Relaxed structures: CsRb2Na3As2

In CsRb2Na3As2, every As atom was replaced by P, Sb or Bi. Each began in the structure of CsRb2Na3As2, and the atoms and the lattice relaxed within its symmetry.

CsRb2Na3As2 (R-3m), relaxed in vdW-DF3-opt2 (Quantum ESPRESSO):
{"group": "R-3m", "cell": {"a": 6.443, "c": 24.66}, "sites": [["As", "6c", 0, 0, 0.2539], ["Cs", "3a", 0, 0, 0], ["Na", "9d", 0, 0.5, 0.5], ["Rb", "6c", 0, 0, 0.3927]]}

CsRb2Na3As2 (R-3m), relaxed in revTPSS (VASP):
{"group": "R-3m", "cell": {"a": 6.561, "c": 24.945}, "sites": [["As", "6c", 0, 0, 0.253], ["Cs", "3a", 0, 0, 0], ["Na", "9d", 0, 0.5, 0.5], ["Rb", "6c", 0, 0, 0.3926]]}

CsRb2Na3As2 (R-3m), relaxed in r2SCANh (VASP):
{"group": "R-3m", "cell": {"a": 6.52, "c": 24.8}, "sites": [["As", "6c", 0, 0, 0.252], ["Cs", "3a", 0, 0, 0], ["Na", "9d", 0, 0.5, 0.5], ["Rb", "6c", 0, 0, 0.3912]]}

CsRb2Na3As2 (R-3m), relaxed in PBEsol+D3(BJ) (SIESTA):
{"group": "R-3m", "cell": {"a": 6.221, "c": 24.274}, "sites": [["As", "6c", 0, 0, 0.2557], ["Cs", "3a", 0, 0, 0], ["Na", "9d", 0, 0.5, 0.5], ["Rb", "6c", 0, 0, 0.3939]]}

CsRb2Na3P2 (R-3m), relaxed in PBEsol (our DFT code):
{"group": "R-3m", "cell": {"a": 6.359, "c": 24.004}, "sites": [["Cs", "3a", 0, 0, 0], ["Na", "9d", 0, 0.5, 0.5], ["P", "6c", 0, 0, 0.2528], ["Rb", "6c", 0, 0, 0.3913]]}

CsRb2Na3P2 (R-3m), relaxed in r2SCAN (our DFT code):
{"group": "R-3m", "cell": {"a": 6.432, "c": 24.287}, "sites": [["Cs", "3a", 0, 0, 0], ["Na", "9d", 0, 0.5, 0.5], ["P", "6c", 0, 0, 0.2511], ["Rb", "6c", 0, 0, 0.3904]]}

CsRb2Na3P2 (R-3m), relaxed in vdW-DF3-opt2 (Quantum ESPRESSO):
{"group": "R-3m", "cell": {"a": 6.348, "c": 24.127}, "sites": [["Cs", "3a", 0, 0, 0], ["Na", "9d", 0, 0.5, 0.5], ["P", "6c", 0, 0, 0.2531], ["Rb", "6c", 0, 0, 0.3919]]}

CsRb2Na3P2 (R-3m), relaxed in revTPSS (VASP):
{"group": "R-3m", "cell": {"a": 6.473, "c": 24.321}, "sites": [["Cs", "3a", 0, 0, 0], ["Na", "9d", 0, 0.5, 0.5], ["P", "6c", 0, 0, 0.252], ["Rb", "6c", 0, 0, 0.3916]]}

CsRb2Na3P2 (R-3m), relaxed in r2SCANh (VASP):
{"group": "R-3m", "cell": {"a": 6.426, "c": 24.24}, "sites": [["Cs", "3a", 0, 0, 0], ["Na", "9d", 0, 0.5, 0.5], ["P", "6c", 0, 0, 0.251], ["Rb", "6c", 0, 0, 0.3903]]}

CsRb2Na3P2 (R-3m), relaxed in PBEsol+D3(BJ) (SIESTA):
{"group": "R-3m", "cell": {"a": 6.129, "c": 23.75}, "sites": [["Cs", "3a", 0, 0, 0], ["Na", "9d", 0, 0.5, 0.5], ["P", "6c", 0, 0, 0.2548], ["Rb", "6c", 0, 0, 0.3928]]}

CsRb2Na3Sb2 (R-3m), relaxed in PBEsol (our DFT code):
{"group": "R-3m", "cell": {"a": 6.671, "c": 26.125}, "sites": [["Cs", "3a", 0, 0, 0], ["Na", "9d", 0, 0.5, 0.5], ["Rb", "6c", 0, 0, 0.3942], ["Sb", "6c", 0, 0, 0.2556]]}

CsRb2Na3Sb2 (R-3m), relaxed in r2SCAN (our DFT code):
{"group": "R-3m", "cell": {"a": 6.763, "c": 26.463}, "sites": [["Cs", "3a", 0, 0, 0], ["Na", "9d", 0, 0.5, 0.5], ["Rb", "6c", 0, 0, 0.3929], ["Sb", "6c", 0, 0, 0.2538]]}

CsRb2Na3Sb2 (R-3m), relaxed in vdW-DF3-opt2 (Quantum ESPRESSO):
{"group": "R-3m", "cell": {"a": 6.668, "c": 26.198}, "sites": [["Cs", "3a", 0, 0, 0], ["Na", "9d", 0, 0.5, 0.5], ["Rb", "6c", 0, 0, 0.3946], ["Sb", "6c", 0, 0, 0.2557]]}

CsRb2Na3Sb2 (R-3m), relaxed in revTPSS (VASP):
{"group": "R-3m", "cell": {"a": 6.784, "c": 26.511}, "sites": [["Cs", "3a", 0, 0, 0], ["Na", "9d", 0, 0.5, 0.5], ["Rb", "6c", 0, 0, 0.3943], ["Sb", "6c", 0, 0, 0.2547]]}

CsRb2Na3Sb2 (R-3m), relaxed in r2SCANh (VASP):
{"group": "R-3m", "cell": {"a": 6.733, "c": 26.504}, "sites": [["Cs", "3a", 0, 0, 0], ["Na", "9d", 0, 0.5, 0.5], ["Rb", "6c", 0, 0, 0.3926], ["Sb", "6c", 0, 0, 0.2537]]}

CsRb2Na3Sb2 (R-3m), relaxed in PBEsol+D3(BJ) (SIESTA):
{"group": "R-3m", "cell": {"a": 6.449, "c": 25.572}, "sites": [["Cs", "3a", 0, 0, 0], ["Na", "9d", 0, 0.5, 0.5], ["Rb", "6c", 0, 0, 0.3961], ["Sb", "6c", 0, 0, 0.2576]]}

CsRb2Na3Bi2 (R-3m), relaxed in PBEsol (our DFT code):
{"group": "R-3m", "cell": {"a": 6.772, "c": 26.465}, "sites": [["Bi", "6c", 0, 0, 0.2569], ["Cs", "3a", 0, 0, 0], ["Na", "9d", 0, 0.5, 0.5], ["Rb", "6c", 0, 0, 0.3957]]}

CsRb2Na3Bi2 (R-3m), relaxed in r2SCAN (our DFT code):
{"group": "R-3m", "cell": {"a": 6.864, "c": 26.798}, "sites": [["Bi", "6c", 0, 0, 0.255], ["Cs", "3a", 0, 0, 0], ["Na", "9d", 0, 0.5, 0.5], ["Rb", "6c", 0, 0, 0.3943]]}

CsRb2Na3Bi2 (R-3m), relaxed in vdW-DF3-opt2 (Quantum ESPRESSO):
{"group": "R-3m", "cell": {"a": 6.768, "c": 26.55}, "sites": [["Bi", "6c", 0, 0, 0.2569], ["Cs", "3a", 0, 0, 0], ["Na", "9d", 0, 0.5, 0.5], ["Rb", "6c", 0, 0, 0.396]]}

CsRb2Na3Bi2 (R-3m), relaxed in revTPSS (VASP):
{"group": "R-3m", "cell": {"a": 6.889, "c": 26.808}, "sites": [["Bi", "6c", 0, 0, 0.2562], ["Cs", "3a", 0, 0, 0], ["Na", "9d", 0, 0.5, 0.5], ["Rb", "6c", 0, 0, 0.3961]]}

CsRb2Na3Bi2 (R-3m), relaxed in r2SCANh (VASP):
{"group": "R-3m", "cell": {"a": 6.839, "c": 26.85}, "sites": [["Bi", "6c", 0, 0, 0.2547], ["Cs", "3a", 0, 0, 0], ["Na", "9d", 0, 0.5, 0.5], ["Rb", "6c", 0, 0, 0.3939]]}

CsRb2Na3Bi2 (R-3m), relaxed in PBEsol+D3(BJ) (SIESTA):
{"group": "R-3m", "cell": {"a": 6.541, "c": 25.813}, "sites": [["Bi", "6c", 0, 0, 0.259], ["Cs", "3a", 0, 0, 0], ["Na", "9d", 0, 0.5, 0.5], ["Rb", "6c", 0, 0, 0.3979]]}

CsRb2Na3P2 (R-3m), held on the lattice of CsRb2Na3As2, relaxed in HSE06 (our DFT code):
{"group": "R-3m", "cell": {"a": 6.555, "c": 24.836}, "sites": [["Cs", "3a", 0, 0, 0], ["Na", "9d", 0, 0.5, 0.5], ["P", "6c", 0, 0, 0.2497], ["Rb", "6c", 0, 0, 0.3892]]}

CsRb2Na3P2 (R-3m), held on the lattice of CsRb2Na3As2, relaxed in PBEsol (our DFT code):
{"group": "R-3m", "cell": {"a": 6.455, "c": 24.6}, "sites": [["Cs", "3a", 0, 0, 0], ["Na", "9d", 0, 0.5, 0.5], ["P", "6c", 0, 0, 0.2515], ["Rb", "6c", 0, 0, 0.3898]]}

CsRb2Na3P2 (R-3m), held on the lattice of CsRb2Na3As2, relaxed in r2SCAN (our DFT code):
{"group": "R-3m", "cell": {"a": 6.526, "c": 24.867}, "sites": [["Cs", "3a", 0, 0, 0], ["Na", "9d", 0, 0.5, 0.5], ["P", "6c", 0, 0, 0.2499], ["Rb", "6c", 0, 0, 0.3891]]}

CsRb2Na3P2 (R-3m), held on the lattice of CsRb2Na3As2, relaxed in vdW-DF3-opt2 (Quantum ESPRESSO):
{"group": "R-3m", "cell": {"a": 6.443, "c": 24.659}, "sites": [["Cs", "3a", 0, 0, 0], ["Na", "9d", 0, 0.5, 0.5], ["P", "6c", 0, 0, 0.2519], ["Rb", "6c", 0, 0, 0.3906]]}

CsRb2Na3P2 (R-3m), held on the lattice of CsRb2Na3As2, relaxed in revTPSS (VASP):
{"group": "R-3m", "cell": {"a": 6.561, "c": 24.944}, "sites": [["Cs", "3a", 0, 0, 0], ["Na", "9d", 0, 0.5, 0.5], ["P", "6c", 0, 0, 0.2507], ["Rb", "6c", 0, 0, 0.3904]]}

CsRb2Na3P2 (R-3m), held on the lattice of CsRb2Na3As2, relaxed in r2SCANh (VASP):
{"group": "R-3m", "cell": {"a": 6.52, "c": 24.798}, "sites": [["Cs", "3a", 0, 0, 0], ["Na", "9d", 0, 0.5, 0.5], ["P", "6c", 0, 0, 0.2498], ["Rb", "6c", 0, 0, 0.3889]]}

CsRb2Na3P2 (R-3m), held on the lattice of CsRb2Na3As2, relaxed in PBEsol+D3(BJ) (SIESTA):
{"group": "R-3m", "cell": {"a": 6.221, "c": 24.276}, "sites": [["Cs", "3a", 0, 0, 0], ["Na", "9d", 0, 0.5, 0.5], ["P", "6c", 0, 0, 0.2537], ["Rb", "6c", 0, 0, 0.3915]]}
